Relaxed structures: amorphous Zr50W22B17Mo11

A learned potential made each cell by melting and quenching, and DFT then relaxed it at 0 K.

A cell of the glass, with its volume free (B16Mo11W21Zr48), relaxed in r2SCAN:
96
Lattice="12.0027 0 0 0 12.0027 0 0 0 12.0027" pbc="T T T"
Mo 8.474 6.335 0.191
Zr 9.375 1.839 0.322
B 7.185 8.337 0.276
Mo 7.703 10.598 0.403
Zr 4.833 0.301 0.511
W 3.424 2.729 0.481
B 9.855 4.282 0.741
W 2.702 10.482 0.839
Zr 1.138 8.165 0.976
Zr 11.389 11.268 1.012
Zr 7.09 3.712 1.129
Zr 0.079 2.836 1.23
Zr 2.42 5.288 1.327
Zr 5.67 6.58 1.284
B 4.685 4.417 1.602
W 2.026 0.724 1.959
B 9.163 10.288 2.141
Mo 8.298 8.157 2.29
Zr 6.03 9.734 2.332
B 7.98 5.888 2.427
Zr 10.615 6.179 2.386
Zr 7.699 0.386 2.521
Zr 9.425 3.414 3.222
Zr 3.742 8.229 3.217
Zr 3.997 2.706 3.251
Zr 10.813 0.478 3.364
Zr 10.766 9.031 3.419
Zr 1.2 10.303 3.406
Mo 6.433 4.634 3.527
Zr 0.799 3.956 3.75
Mo 3.827 5.454 3.753
Zr 3.827 11.428 3.917
Mo 6.442 7.242 4.049
W 6.618 2.273 4.388
Zr 1.304 6.878 4.386
W 8.869 6.299 4.585
Zr 1.593 1.221 4.777
Zr 8.227 9.576 4.909
W 6.226 11.784 5.161
Zr 8.806 0.74 5.578
W 11.108 5.22 5.558
W 2.671 9.072 5.726
W 5.323 9.393 5.7
B 1.735 11.07 5.745
W 4.303 1.822 5.754
W 2.743 4.103 5.874
Zr 11.202 10.97 5.941
Zr 8.648 3.683 6.061
Zr 5.635 4.397 6.234
Zr 4.175 6.838 6.189
Zr 11.394 2.242 6.359
Zr 10.613 7.828 6.621
Zr 7.343 7.035 6.795
B 1.135 0.183 6.925
B 9.381 5.762 6.961
B 5.952 11.103 7.295
Zr 3.594 11.594 7.329
Zr 1.277 6.154 7.479
Zr 6.289 1.654 7.596
Mo 8.119 10.929 7.618
B 4.163 3.089 7.673
Zr 1.043 9.725 7.79
B 8.543 8.806 7.908
Zr 1.863 2.364 8.031
B 10.078 11.692 8.019
W 6.198 9.061 8.265
W 7.696 4.451 8.394
Zr 10.831 4.501 8.481
Zr 9.111 1.876 8.599
W 3.52 5.026 8.587
Zr 3.448 8.362 8.652
Mo 0.025 0.078 8.834
B 5.393 3.801 8.793
W 10.397 9.57 8.871
Zr 9.342 6.888 9.3
Zr 6.02 6.34 9.653
W 4.021 2.144 9.806
W 0.455 7.798 9.794
Zr 6.095 11.51 9.779
Mo 11.413 2.198 9.986
W 7.89 9.086 10.19
Mo 3.111 10.994 10.212
Zr 6.601 2.487 10.527
Zr 9.4 11.599 10.477
Zr 1.592 4.036 10.564
W 8.867 4.291 10.655
Mo 2.802 6.594 10.742
W 0.499 10.142 10.74
B 2.376 8.905 10.897
Zr 1.545 0.896 11.211
W 4.629 4.573 11.234
B 10.842 3.657 11.412
Zr 4.851 8.965 11.379
Zr 11.436 5.888 11.57
B 7.264 0.675 11.955
Zr 10.102 8.698 11.992

A cell of the glass, with its volume free (B18Mo11W23Zr52), relaxed in r2SCAN:
104
Lattice="12.3048 0 0 0 12.3048 0 0 0 12.3048" pbc="T T T"
Zr 9.899 2.859 0.325
W 0.283 6.793 0.397
W 3.051 10.369 0.478
Zr 0.401 11.113 0.51
B 0.179 2.822 0.716
Zr 8.037 10.327 0.745
Zr 2.225 4.492 0.75
B 1.312 8.76 0.842
Zr 5.776 5.328 0.92
Zr 2.3 1.244 0.978
Zr 3.43 7.43 1.181
Mo 7.408 7.696 1.279
Zr 5.698 0.038 1.45
W 7.158 2.761 1.573
W 11.517 4.702 1.705
W 8.79 0.52 1.993
W 11.496 1.14 1.992
B 0.026 8.818 1.994
Zr 8.613 5.309 2.444
Zr 5.122 9.644 2.361
Mo 10.702 10.653 2.559
Zr 4.353 2.659 2.695
Zr 10.285 7.706 2.692
Mo 2.051 9.725 2.695
Zr 1.172 6.544 2.912
W 3.879 5.279 3.137
Zr 1.064 3.015 3.273
W 5.956 7.105 3.302
Zr 7.898 10.114 3.54
Zr 9.737 2.886 3.56
Zr 3.605 12.19 3.725
Mo 6.986 1.084 3.881
B 5.898 11.362 3.929
Zr 0.534 11.83 3.944
Zr 6.656 4.139 4.06
B 11.67 1.606 4.259
Zr 3.465 7.783 4.405
W 9.875 0.198 4.522
Mo 8.15 7.275 4.521
Zr 11.455 5.566 4.552
Zr 0.158 8.783 4.667
Mo 10.011 9.86 5.046
B 5.304 12.128 5.294
B 10.187 7.579 5.387
Zr 2.631 4.642 5.493
Zr 5.682 9.448 5.571
B 11.723 0.851 5.808
W 11.638 3.141 5.914
Zr 5.14 2.203 5.961
Zr 5.988 6.171 6.032
W 7.289 11.696 5.999
Zr 2.524 10.263 6.131
Zr 9.194 5.236 6.228
W 1.488 7.041 6.29
Zr 1.86 1.117 6.396
Zr 8.464 1.886 6.406
B 0.247 5.148 6.765
Zr 11.824 11.038 6.889
Zr 8.559 8.546 7.002
W 11.383 7.171 7.275
B 10.069 3.108 7.502
Zr 4.585 11.976 7.557
Mo 1.573 3.438 7.666
Zr 3.883 7.413 7.773
W 11.762 1.511 8.005
W 1.214 8.748 8.099
Zr 9.161 11.627 8.243
Zr 4.643 4.27 8.347
W 8.088 4.088 8.368
W 11.206 4.548 8.512
Zr 6.359 9.841 8.594
W 1.481 5.746 8.711
Mo 3.732 1.764 8.764
Zr 6.655 1.511 8.952
Zr 6.523 6.613 9.065
W 3.67 9.723 9.084
B 1.479 1.758 9.177
Zr 1.482 11.597 9.256
Zr 9.34 6.647 9.377
Zr 11.017 9.524 9.36
B 11.278 12.181 9.419
B 0.205 2.986 9.52
Zr 9.659 2.004 9.742
Mo 11.923 7.008 10.136
B 9.735 4.386 10.333
W 2.263 3.601 10.374
W 7.433 11.425 10.497
B 2.513 1.257 10.615
Mo 8.208 8.955 10.64
Zr 4.034 5.901 10.744
Zr 1.96 8.379 10.844
Zr 4.454 11.912 10.754
Zr 7.386 4.148 10.946
B 1.529 5.773 11.005
W 0.198 1.409 11.147
Mo 11.996 4.363 11.175
B 7.104 6.875 11.427
Zr 5.418 8.813 11.462
B 2.084 12.14 11.474
Zr 4.761 2.619 11.574
Zr 10.134 11.917 11.631
W 7.565 1.202 11.89
Zr 9.57 6.09 12.197
Zr 10.728 8.852 12.277

A cell of the glass, with its volume free (B16Mo11W21Zr48), relaxed in r2SCAN:
96
Lattice="12.011 0 0 0 12.011 0 0 0 12.011" pbc="T T T"
Zr 3.141 4.754 0.024
W 8.294 2.681 0.119
B 1.728 11.484 0.065
Zr 5.691 3.531 0.214
Zr 5.476 10.535 0.422
Zr 8.532 11.666 0.39
Zr 3.502 1.047 0.63
B 0.808 5.123 0.85
Zr 11.465 11.462 0.973
W 2.595 9.824 1.058
B 7.926 4.653 1.293
B 9.421 9.531 1.402
Zr 10.5 4.296 1.531
Zr 6.15 6.219 1.464
W 6.523 1.245 1.627
B 11.987 6.406 1.624
Zr 1.153 2.728 1.8
Zr 11.939 8.721 1.903
Zr 9.262 6.874 2.053
W 2.174 6.58 2.206
W 7.598 8.99 2.549
Zr 4.742 8.505 2.637
B 3.887 10.978 2.572
Zr 9.76 1.714 2.673
Mo 6.238 11.203 2.992
Zr 1.657 11.898 3.054
Zr 7.118 3.54 3.166
Zr 3.949 4.296 3.172
W 4.385 1.497 3.262
Zr 9.483 10.827 3.508
Zr 2.392 9.177 3.882
Zr 11.744 6.557 4.118
B 2.173 5.639 4.276
W 0.893 3.87 4.389
Zr 6.97 6.485 4.499
Mo 4.07 6.801 4.69
Zr 7.202 0.936 4.822
Zr 9.658 4.344 4.777
W 4.088 11.517 4.806
Zr 9.286 8.34 5.007
Zr 6.327 9.337 5.078
Zr 11.609 1.023 5.32
Mo 2.267 1.859 5.394
Zr 11.982 9.636 5.455
B 1.915 11.397 5.575
W 4.747 2.328 5.738
W 3.31 4.561 5.994
Zr 6.752 4.073 6.337
Zr 1.735 6.951 6.437
W 9.228 1.995 6.587
Zr 3.247 9.551 6.654
Zr 9.18 11.083 6.744
Zr 11.923 4.52 6.89
Mo 8.636 5.897 7.059
W 10.855 7.328 7.053
Zr 4.946 6.772 7.21
Zr 5.915 10.934 7.248
B 9.525 3.946 7.341
B 3.095 2.859 7.441
B 10.716 0.762 7.728
W 6.884 1.317 7.709
Zr 3.58 0.573 7.793
Zr 7.575 8.295 7.808
B 0.657 8.713 7.836
Zr 0.714 11.226 7.87
Zr 0.875 2.074 8.101
W 4.993 3.293 8.442
Mo 10.607 9.464 8.481
B 9.025 0.875 8.556
Zr 2.677 5.059 8.804
Mo 10.415 2.588 9.157
W 10.199 5.209 9.156
B 8.061 5.914 9.188
W 0.257 6.852 9.193
Zr 2.82 8.115 9.157
Zr 7.86 3.44 9.27
Mo 5.448 9.074 9.509
Zr 7.898 10.764 9.598
Mo 9.311 7.649 9.765
W 10.593 11.782 9.898
Mo 3.192 2.465 10.014
Zr 5.843 6.013 9.953
B 8.727 1.142 10.331
Zr 3.436 10.951 10.328
Zr 5.993 1.035 10.524
W 0.993 0.831 10.631
Zr 0.71 9.672 10.655
Zr 0.497 3.959 10.763
B 10.023 4.032 11.077
Mo 8.354 5.518 11.397
W 10.204 9.371 11.405
W 10.936 6.459 11.608
W 1.438 6.975 11.659
Zr 4.149 7.803 11.728
Mo 10.665 1.859 11.767
Zr 7.529 8.431 11.776

A cell of the glass, with its volume free (B18Mo11W23Zr52), relaxed in r2SCAN:
104
Lattice="12.3314 0 0 0 12.3314 0 0 0 12.3314" pbc="T T T"
W 5.936 7.027 0.247
Zr 0.796 9.921 0.206
W 4.979 4.408 0.396
Zr 3.412 11.279 0.419
Zr 6.376 9.783 0.547
Zr 7.783 2.528 0.858
B 3.77 6.343 0.972
W 7.976 5.638 1.147
Zr 10.617 1.369 1.159
W 8.553 11.671 1.189
B 3.758 1.185 1.282
Mo 10.819 5.965 1.303
Zr 1.26 7.104 1.268
Zr 0.422 3.711 1.499
W 5.872 0.027 1.62
B 9.269 7.441 1.554
B 7.614 7.833 1.57
Mo 3.165 3.172 2.002
W 11.243 8.365 2.148
Zr 1.337 0.814 2.153
W 3.789 8.235 2.248
W 8.864 9.389 2.586
W 2.123 10.235 2.626
B 4.562 10.455 2.602
Zr 5.6 5.754 2.791
Zr 5.567 2.473 2.885
B 7.28 11.005 2.868
Zr 11.375 11.012 2.965
Zr 9.693 3.714 3.121
Zr 2.446 5.547 3.219
W 3.754 0.162 3.303
Zr 8.188 0.956 3.483
Zr 6.257 8.795 3.538
Zr 8.893 6.641 3.691
Zr 11.873 5.837 4.066
B 2.943 2.036 4.26
Mo 0.995 3.188 4.31
Zr 1.269 8.31 4.427
W 5.863 11.591 4.462
Mo 7.242 4.239 4.613
Zr 11.245 1.172 4.684
W 3.702 9.973 4.748
Mo 10.561 8.721 4.809
B 8.291 8.751 4.91
Zr 4.134 4.157 4.969
Mo 8.473 10.966 4.953
B 11.256 3.636 5.056
Zr 4.212 7.123 5.187
Zr 1.729 12.284 5.165
B 10.594 10.883 5.429
Zr 5.145 1.672 5.853
Zr 8.479 2.297 6.128
Zr 7.228 6.765 6.125
Zr 9.773 5.173 6.306
W 2.281 2.308 6.508
Zr 6.035 9.3 6.514
Zr 1.704 5.556 6.577
Zr 0.215 10.317 6.655
W 2.76 8.737 7.027
W 7.158 12.053 7.12
Zr 11.837 7.598 7.206
Zr 9.157 9.371 7.213
Zr 11.822 2.977 7.278
W 6.528 4.194 7.266
Zr 4.106 11.548 7.26
Zr 10.158 12.285 7.455
Mo 3.888 4.01 7.557
Zr 4.669 6.538 8.326
W 6.176 1.858 8.421
B 7.33 5.854 8.463
B 6.29 10.573 8.513
B 8.376 1.062 8.608
Zr 9.03 3.569 8.816
Zr 0.657 0.563 8.914
W 3.437 1.339 8.877
B 2.544 5.411 9.043
Mo 4.433 9.269 8.987
W 1.76 3.344 9.098
Mo 1.862 7.505 9.145
Zr 9.442 6.853 9.189
Zr 12.216 5.328 9.356
Zr 11.183 9.945 9.367
Zr 2.061 10.312 9.614
Zr 6.736 8.266 9.797
Zr 4.575 3.714 10.046
Zr 8.194 11.275 9.986
W 10.267 1.235 10.152
Zr 5.126 11.856 10.326
Mo 7.554 1.971 10.549
B 2.536 0.06 10.63
Zr 7.183 5.108 10.78
W 12.315 2.909 10.901
Zr 11.967 7.491 11.197
Zr 3.579 8.084 11.457
Zr 2.286 5.01 11.602
W 2.591 1.95 11.699
Zr 9.966 4.227 11.684
Mo 0.527 0.394 11.766
B 8.864 0.612 11.767
Zr 8.982 8.407 11.778
B 12.228 5.155 11.942
Zr 10.584 11.154 11.884
B 7.126 0.286 11.984
W 5.246 1.855 12.076

A cell of the glass, with its volume free (B16Mo11W21Zr48), relaxed in r2SCAN:
96
Lattice="12.0065 0 0 0 12.0065 0 0 0 12.0065" pbc="T T T"
Zr 5.075 5.854 0.043
W 11.371 7.283 0.068
Zr 8.596 6.043 0.168
Zr 2.605 7.441 0.163
Zr 10.783 10.746 0.399
B 0.885 5.767 0.454
Zr 1.257 1.341 0.74
Zr 4.516 1.726 0.782
W 8.195 9.313 0.937
Zr 7.729 0.268 1.029
Zr 2.4 10.445 1.088
B 6.761 7.391 1.181
B 4.208 4.101 1.456
Mo 5.272 9.033 1.736
B 5.348 11.383 1.676
B 11.55 2.91 1.816
Zr 9.036 3.079 1.831
B 6.635 2.16 2.008
Zr 1.772 4.141 1.975
B 1.049 6.683 1.963
Zr 6.628 4.612 2.312
Zr 10.83 5.454 2.259
Mo 10.529 0.895 2.454
Zr 11.261 8.505 2.484
B 5.857 0.733 2.621
B 5.855 6.958 2.589
W 9.254 10.509 2.928
Zr 3.714 6.001 3.089
W 0.256 11.076 3.118
Zr 8.197 7.51 3.223
W 6.702 10.677 3.355
Zr 1.199 1.653 3.569
Zr 4.458 2.795 3.589
Zr 2.192 8.795 3.56
Zr 3.832 11.567 3.648
W 11.021 3.423 4.081
Zr 7.589 1.505 4.203
Mo 0.736 6.31 4.161
W 8.607 4.407 4.589
Zr 5.353 8.364 4.636
W 6.103 5.66 4.762
B 6.392 3.531 4.904
W 2.103 4.342 4.923
Mo 10.274 6.442 4.985
Zr 10.618 0.682 5.244
Zr 11.734 8.851 5.441
Zr 8.704 9.674 5.604
Mo 1.076 11.223 5.611
Zr 2.581 1.47 5.78
Zr 2.992 6.994 5.898
Mo 6.081 10.637 5.888
Mo 3.444 10.379 6.086
W 4.396 4.024 6.165
W 0.341 3.247 6.398
Zr 8.3 6.665 6.683
W 9.873 3.715 6.765
B 6.475 8.583 6.815
Zr 5.111 1.261 6.995
W 11.794 5.849 6.986
B 4.67 8.566 7.124
W 5.406 6.371 7.156
Zr 8.078 0.218 7.293
Zr 7.179 3.641 7.254
Mo 11.836 1.119 7.652
Mo 10.747 7.998 7.841
Zr 1.843 8.845 7.897
Zr 2.466 5.143 8.046
Zr 10.951 10.698 8.138
W 2.36 11.637 8.085
W 2.479 2.348 8.275
Mo 8.033 9.264 8.272
B 6.035 8.196 8.437
Zr 5.304 10.543 8.581
Zr 9.201 2.204 9.188
Zr 4.888 3.852 9.212
Zr 11.965 3.455 9.289
Zr 9.82 5.41 9.296
W 4.058 7.58 9.28
W 6.506 1.216 9.544
Zr 6.959 6.054 9.469
W 3.956 0.996 9.904
Zr 0.73 6.425 9.919
Zr 0.926 0.386 10.18
B 3.331 5.821 10.284
Zr 9.565 8.343 10.314
Zr 8.264 11.081 10.321
Mo 3.314 10.072 10.481
Zr 0.627 9.36 10.566
Zr 6.25 8.559 10.932
Zr 2.485 3.817 11.028
B 9.388 3.789 11.241
Zr 7.05 3.163 11.46
W 5.338 11.18 11.524
B 3.097 0.064 11.625
Zr 10.412 1.569 11.732
W 11.418 4.225 11.902

A cell of the glass, with its volume free (B18Mo11W23Zr52), relaxed in r2SCAN:
104
Lattice="12.3292 0 0 0 12.3292 0 0 0 12.3292" pbc="T T T"
W 6.257 5.578 0.244
Zr 1.907 7.276 0.419
B 0.797 9.704 0.409
W 3.138 9.754 0.388
Zr 0.286 4.327 0.489
Zr 9.783 5.375 0.52
W 4.874 7.791 0.488
B 9.455 9.755 0.612
Zr 11.316 8.003 0.745
Zr 2.881 1.932 0.87
W 9.911 2.686 0.903
Zr 6.62 10.319 0.872
Zr 7.988 7.678 1.108
Zr 9.118 12.214 1.183
Zr 3.43 4.943 1.422
B 5.732 3.843 1.5
Zr 1.631 11.742 1.599
Zr 6.543 1.421 1.664
W 11.337 10.587 1.963
Zr 11.625 1.072 2.36
W 7.734 4.067 2.572
Zr 4.535 11.426 2.697
Mo 5.587 5.916 2.79
Zr 0.833 5.999 2.832
W 3.691 8.316 2.786
Mo 9.018 9.671 2.862
Mo 10.899 4.002 3.049
Zr 1.05 9.093 2.97
Zr 1.252 2.971 3.137
W 4.653 2.907 3.192
W 9.034 1.882 3.48
B 3.213 6.354 3.558
Zr 6.26 9.043 3.712
W 7.45 11.896 3.815
Zr 10.851 7.365 3.852
W 2.956 0.911 4.044
B 11.077 9.85 4.032
B 5.352 0.874 4.137
Zr 8.011 6.699 4.057
W 10.063 11.889 4.349
B 6.748 4.73 4.538
Mo 0.477 11.508 4.504
Mo 3.034 4.454 4.573
W 6.789 2.409 4.739
B 5.215 4.142 5.149
Zr 3.085 10.181 5.054
Zr 9.227 4.201 5.273
W 12.054 4.873 5.25
Zr 4.907 6.679 5.281
B 2.102 2.337 5.417
Zr 11.659 1.998 5.462
Zr 1.699 7.114 5.626
Zr 9.125 9.35 5.671
Mo 12.12 9.471 5.897
B 8.359 11.528 6.012
Zr 5.839 11.695 6.102
Zr 4.398 2.206 6.365
Zr 8.603 1.448 6.547
B 4.22 4.696 6.616
Zr 1.677 0.385 6.816
Zr 10.444 6.776 6.846
Zr 6.722 8.424 6.901
Zr 6.78 4.638 6.996
Mo 4.101 8.682 7.104
Zr 10.752 11.715 7.108
Zr 1.769 3.856 7.205
B 0.295 5.88 7.368
B 0.304 7.596 7.686
Zr 10.837 3.838 7.874
Zr 1.765 9.601 7.887
Mo 4.958 6.585 8.294
Mo 2.247 6.559 8.463
B 7.224 6.61 8.498
Zr 7.768 11.104 8.464
W 8.79 8.227 8.611
W 4.184 4.041 8.801
Zr 6.385 1.95 8.922
Zr 11.194 9.422 8.882
Zr 4.643 10.742 8.935
Zr 0.002 1.287 9.031
Zr 3.205 1.399 9.421
W 9.02 5.556 9.53
Zr 11.859 6.213 9.847
W 6.479 5.023 9.912
Zr 9.524 1.022 10.071
W 3.499 8.36 10.201
Zr 1.797 3.974 10.398
B 1.884 6.534 10.517
Zr 6.583 8.068 10.454
W 0.844 8.632 10.619
Zr 1.778 11.265 10.617
Mo 10.829 3.482 10.684
B 6.368 10.629 10.739
W 4.063 5.931 10.903
W 9.627 7.943 10.958
Mo 8.603 10.345 10.986
W 7.157 0.394 11.186
B 4.993 9.699 11.287
B 8.012 6.17 11.362
Zr 4.898 3.056 11.542
Zr 11.266 10.95 11.521
Zr 7.916 3.335 11.579
Zr 4.541 12.106 11.743
Zr 0.225 1.489 11.793
